Relaxed point defects in AlP (F-43m)

Each is one defect in a periodic cell, named by the atoms that it adds and removes. Nearby atoms may have rearranged, and its site needn't be the most stable one. Unless it was free, the lattice is the bulk crystal's, which may come from another functional.

One interstitial B atom (Al27BP27, charge +3), relaxed in HSE06:
55
Lattice="-8.2192 0 8.2192 0 8.2192 8.2192 -8.2192 8.2192 0" pbc="T T T"
Al -0.083 0.067 0.087
Al -2.645 2.656 0.069
Al -5.566 5.573 0.051
Al -2.647 0.082 2.645
Al -0.071 2.656 2.644
Al -8.177 5.46 2.74
Al -5.471 8.177 2.743
Al -5.481 2.76 2.762
Al -2.765 5.486 2.77
P -4.109 4.108 4.113
P -6.834 6.83 4.106
P -9.576 9.588 4.151
Al -8.177 2.723 5.478
Al -2.756 2.759 5.482
Al -10.733 5.461 5.479
Al -5.472 5.466 5.475
Al -8.184 8.177 5.472
Al -2.736 8.174 5.478
Al -5.478 10.734 5.484
Al -5.57 0.047 5.574
Al -0.047 5.571 5.57
P -6.83 4.095 6.836
P -4.102 6.828 6.838
P -12.307 9.573 6.835
P -9.569 12.312 6.834
P -9.561 6.878 6.886
P -6.882 9.554 6.886
Al -5.472 2.721 8.182
Al -8.18 5.462 8.182
Al -2.733 5.461 8.181
Al -10.962 8.23 8.236
Al -5.468 8.177 8.186
Al -8.229 10.961 8.234
P -12.291 12.281 9.535
P -9.588 4.166 9.586
P -12.311 6.843 9.581
P -6.883 6.878 9.563
P -15.031 9.602 9.614
P -9.587 9.588 9.589
P -4.153 9.592 9.578
P -6.831 12.314 9.574
P -9.613 15.02 9.619
Al -5.474 5.462 10.734
Al -8.232 8.231 10.965
Al -10.948 10.939 10.952
P -9.575 6.843 12.313
P -12.295 9.54 12.302
P -6.834 9.573 12.312
P -9.534 12.281 12.296
P -12.441 14.873 12.45
P -14.878 12.452 12.478
B -13.272 13.301 13.265
P -12.477 12.459 14.879
P -9.608 9.602 15.034
P -15.159 15.16 15.162

One interstitial B atom (Al27BP27, charge +2, atomic moments summing to 0.4 μB), relaxed in HSE06:
55
Lattice="-8.2192 0 8.2192 0 8.2192 8.2192 -8.2192 8.2192 0" pbc="T T T"
Al -5.555 5.552 0.048
Al -0.05 0.044 0.056
Al -8.188 5.468 2.742
Al -5.481 8.189 2.745
Al -5.477 2.748 2.753
Al -2.752 5.486 2.756
P -4.103 4.107 4.106
P -6.842 6.837 4.117
P -9.584 9.587 4.124
Al -5.545 0.039 5.549
Al -8.188 2.727 5.479
Al -2.748 2.747 5.48
Al -10.785 5.455 5.462
Al -5.471 5.463 5.477
Al -8.204 8.198 5.474
Al -2.739 8.189 5.484
Al -5.467 10.783 5.473
Al -0.043 5.551 5.557
P -6.844 4.106 6.846
P -4.111 6.838 6.846
P -12.315 9.583 6.845
P -9.585 12.317 6.843
P -9.577 6.865 6.871
P -6.871 9.568 6.874
Al -10.915 2.7 8.22
Al -5.474 2.728 8.19
Al -8.202 5.468 8.205
Al -2.737 5.466 8.191
Al -10.965 8.228 8.235
Al -5.471 8.197 8.206
Al -8.229 10.963 8.233
P -12.297 12.291 9.548
P -9.588 4.134 9.59
P -12.323 6.852 9.591
P -6.869 6.866 9.581
P -15.039 9.598 9.602
P -9.588 9.589 9.591
P -4.125 9.587 9.586
P -6.842 12.318 9.59
P -9.596 15.032 9.599
Al -5.457 5.456 10.787
Al -16.434 10.919 10.916
Al -10.912 16.429 10.913
Al -8.232 8.229 10.969
Al -10.957 10.949 10.962
P -9.588 6.851 12.325
P -12.303 9.55 12.308
P -6.842 9.584 12.318
P -9.546 12.292 12.302
P -14.931 12.456 12.485
P -12.444 14.945 12.452
B -13.122 13.15 13.116
P -12.482 12.463 14.931
P -9.599 9.598 15.045
P -15.129 15.134 15.132

One interstitial B atom (Al27BP27, charge +1), loosely relaxed in HSE06:
55
Lattice="-8.2192 0 8.2192 0 8.2192 8.2192 -8.2192 8.2192 0" pbc="T T T"
Al -0.038 0.04 0.045
Al -5.545 5.534 0.034
Al -8.181 5.483 2.73
Al -5.485 8.176 2.734
Al -5.475 2.742 2.75
Al -2.746 5.484 2.751
P -4.107 4.112 4.111
P -6.854 6.851 4.125
P -9.574 9.6 4.112
Al -10.835 5.445 5.436
Al -5.515 0.029 5.516
Al -8.186 2.733 5.481
Al -2.745 2.742 5.478
Al -5.476 5.475 5.48
Al -0.027 5.531 5.546
Al -8.229 8.205 5.49
Al -2.732 8.179 5.489
Al -5.479 10.768 5.489
P -12.317 9.584 6.846
P -9.586 12.317 6.843
P -6.849 4.119 6.852
P -4.12 6.85 6.857
P -9.61 6.864 6.871
P -6.903 9.571 6.904
Al -5.477 2.731 8.186
Al -8.209 5.49 8.212
Al -2.726 5.481 8.185
Al -5.486 8.203 8.229
Al -10.951 8.257 8.257
Al -8.268 10.955 8.271
P -12.305 12.316 9.513
P -9.584 4.13 9.584
P -12.318 6.847 9.58
P -6.866 6.862 9.613
P -15.042 9.602 9.602
P -4.113 9.599 9.577
P -6.843 12.316 9.591
P -9.599 15.056 9.602
P -9.655 9.652 9.661
Al -5.429 5.446 10.838
Al -16.4 10.96 10.946
Al -8.253 8.254 10.955
Al -10.947 16.424 10.95
Al -11.073 11.063 11.075
P -9.578 6.848 12.324
P -12.325 9.51 12.325
P -6.847 9.586 12.321
P -9.513 12.318 12.306
P -12.403 14.997 12.412
P -14.953 12.42 12.479
B -12.862 12.816 12.862
P -9.596 9.599 15.047
P -12.474 12.429 14.958
P -15.111 15.132 15.113
Al -10.943 10.956 16.403

One interstitial B atom (Al27BP27, atomic moments summing to 0.4 μB), loosely relaxed in HSE06:
55
Lattice="-8.2192 0 8.2192 0 8.2192 8.2192 -8.2192 8.2192 0" pbc="T T T"
Al -5.466 2.858 2.682
Al -8.231 5.498 2.733
Al -5.463 8.177 2.734
Al -8.26 10.819 2.704
P -4.084 4.121 4.122
P -6.85 6.838 4.113
P -9.642 9.515 4.126
Al -8.217 13.583 5.423
Al -5.478 0.42 5.486
Al -8.282 2.859 5.498
Al -10.992 5.459 5.538
Al -5.476 5.475 5.487
Al -8.23 8.176 5.501
Al -2.751 8.185 5.475
Al -5.491 10.872 5.473
Al -10.928 10.974 5.5
P -6.84 4.12 6.879
P -9.604 6.83 6.887
P -4.102 6.831 6.86
P -6.873 9.555 6.868
P -9.553 12.286 6.902
P -12.221 9.625 6.96
Al -13.645 5.46 8.191
Al -8.223 5.459 8.248
Al -5.487 8.184 8.211
Al -2.737 10.915 8.226
Al -10.959 13.656 8.224
Al -8.256 10.864 8.305
Al -13.682 10.974 8.254
Al -10.828 8.242 8.355
P -15.056 9.516 9.541
P -6.876 12.386 9.533
P -9.586 4.06 9.596
P -12.296 6.83 9.579
P -6.788 6.779 9.573
P -4.155 9.589 9.589
P -12.278 12.284 9.63
P -9.61 15.084 9.574
P -9.397 9.444 9.786
Al -10.877 10.863 10.928
Al -10.934 5.459 10.959
Al -2.828 8.207 10.962
Al -13.759 13.58 10.963
Al -7.686 7.791 11.495
P -12.315 9.555 12.311
P -6.875 9.854 12.308
P -15.108 12.165 12.294
P -9.649 12.387 12.307
P -9.607 6.78 12.393
P -12.48 14.996 12.424
B -6.23 6.77 12.95
P -14.98 14.998 14.923
P -9.594 9.589 15.027
P -12.339 12.255 15.063
Al -8.223 8.208 16.356

One interstitial B atom (Al27BP27, charge -1), loosely relaxed in HSE06:
55
Lattice="-8.2192 0 8.2192 0 8.2192 8.2192 -8.2192 8.2192 0" pbc="T T T"
Al -5.47 2.898 2.646
Al -5.452 8.174 2.727
Al -8.239 10.806 2.72
P -4.085 4.144 4.105
P -6.855 6.844 4.109
P -9.637 9.521 4.135
Al -5.614 0.578 5.341
Al -8.315 2.898 5.493
Al -5.475 5.488 5.487
Al -8.235 8.176 5.512
Al -2.713 8.175 5.478
Al -5.479 10.84 5.485
Al -10.955 10.973 5.495
Al -8.17 13.551 5.451
P -6.857 4.146 6.877
P -9.613 6.819 6.889
P -4.097 6.842 6.864
P -6.869 9.539 6.892
P -12.304 9.617 6.881
P -9.59 12.282 6.885
Al -5.481 8.176 8.248
Al -2.714 10.885 8.245
Al -13.687 10.979 8.233
Al -10.966 13.648 8.231
Al -8.22 5.483 8.28
Al -10.885 8.26 8.298
Al -8.295 10.868 8.285
P -15.046 9.517 9.54
P -6.897 12.394 9.508
P -9.571 4.05 9.611
P -12.296 6.818 9.565
P -6.773 6.775 9.621
P -4.136 9.577 9.625
P -12.316 12.295 9.615
P -9.608 15.094 9.57
P -9.464 9.456 9.726
Al -10.905 10.874 10.888
Al -8.238 13.718 10.943
Al -10.903 5.484 10.96
Al -13.752 13.578 11.049
Al -11.052 16.384 11.025
Al -7.542 7.735 11.635
P -7.012 9.986 12.17
P -12.293 9.538 12.313
P -15.097 12.122 12.315
P -9.669 12.394 12.285
P -9.555 6.771 12.408
P -12.45 14.921 12.432
B -14.329 15.111 13.056
Al -10.993 13.651 13.751
P -14.972 14.904 14.925
P -9.555 9.573 15.043
P -12.319 12.217 15.079
Al -16.371 16.376 16.338
Al -13.651 13.65 16.399

One interstitial B atom (Al27BP27, charge -3), loosely relaxed in HSE06:
55
Lattice="-8.2192 0 8.2192 0 8.2192 8.2192 -8.2192 8.2192 0" pbc="T T T"
Al -2.789 2.778 0.08
Al -5.518 5.63 0.158
Al -5.476 2.742 2.748
Al -8.109 5.567 2.723
Al -0.083 2.777 2.789
P -4.108 4.144 4.109
P -6.802 6.957 4.107
P -9.625 9.544 4.123
Al -8.158 2.767 5.436
Al -2.745 2.744 5.48
Al -5.474 5.535 5.479
Al -0.147 5.624 5.515
Al -8.273 8.164 5.555
Al -5.654 11.295 5.665
P -9.691 6.707 6.747
P -6.841 4.155 6.84
P -4.105 6.961 6.808
P -12.319 9.546 6.816
P -6.815 9.572 6.822
P -9.594 12.357 6.839
Al -2.717 5.566 8.116
Al -8.235 0.124 8.231
Al -5.437 2.762 8.152
Al -8.208 5.602 8.213
Al -10.856 8.192 8.165
Al -8.157 10.971 8.163
Al -5.553 8.162 8.284
P -12.219 12.347 9.375
P -9.513 9.62 9.519
P -9.589 4.17 9.589
P -12.308 6.976 9.636
P -4.117 9.544 9.628
P -15.072 9.711 9.606
P -6.836 12.356 9.598
P -9.563 15.113 9.567
P -6.74 6.698 9.7
Al -8.157 8.189 10.858
Al -10.886 11.09 10.886
Al -10.961 5.535 10.961
Al -13.67 8.345 10.958
Al -10.998 16.346 11.004
Al -13.395 13.043 11.3
P -12.145 9.618 12.131
P -9.384 12.359 12.221
P -9.632 6.972 12.307
P -6.817 9.549 12.323
P -12.332 14.936 12.339
B -12.423 11.466 12.443
P -15.37 12.428 12.439
Al -11.294 13.049 13.412
Al -10.964 8.345 13.658
Al -13.667 16.354 13.669
P -9.614 9.708 15.065
P -15.112 15.143 15.114
P -12.441 12.438 15.38

One interstitial B atom (Al27BP27, charge -2, atomic moments summing to 0.2 μB), loosely relaxed in HSE06:
55
Lattice="-8.2192 0 8.2192 0 8.2192 8.2192 -8.2192 8.2192 0" pbc="T T T"
Al -5.472 2.864 2.655
Al -5.46 8.171 2.721
Al -8.237 10.804 2.728
P -4.094 4.145 4.102
P -6.864 6.836 4.105
P -9.631 9.528 4.14
Al -5.307 0.691 5.01
Al -2.782 2.71 5.49
Al -8.302 2.872 5.498
Al -5.479 5.483 5.482
Al -8.237 8.176 5.507
Al -2.708 8.171 5.475
Al -5.482 10.849 5.489
Al -8.226 13.516 5.512
P -6.86 4.144 6.882
P -9.608 6.819 6.897
P -4.103 6.839 6.861
P -6.874 9.54 6.896
P -12.341 9.615 6.895
P -9.643 12.253 6.901
Al -2.708 10.871 8.244
Al -13.694 10.969 8.243
Al -8.214 5.485 8.289
Al -5.478 8.177 8.251
Al -10.912 8.275 8.281
Al -8.298 10.878 8.293
Al -10.975 13.658 8.256
P -15.062 9.51 9.54
P -6.882 12.396 9.511
P -9.571 4.049 9.613
P -12.302 6.812 9.562
P -6.776 6.784 9.631
P -4.128 9.569 9.618
P -12.345 12.306 9.63
P -9.617 15.114 9.575
P -9.492 9.468 9.713
Al -10.92 10.889 10.891
Al -8.25 13.718 10.927
Al -10.908 5.484 10.967
Al -13.775 13.598 11.089
Al -11.1 16.405 11.092
Al -7.496 7.72 11.686
P -7.052 9.993 12.138
P -12.302 9.536 12.315
P -15.12 12.134 12.337
P -9.654 12.385 12.296
P -9.543 6.761 12.415
P -12.417 14.883 12.441
B -14.265 15.201 13.101
Al -10.971 13.632 13.761
P -14.984 14.894 14.894
P -9.55 9.564 15.045
P -12.314 12.215 15.09
Al -16.36 16.334 16.32
Al -13.671 13.66 16.38
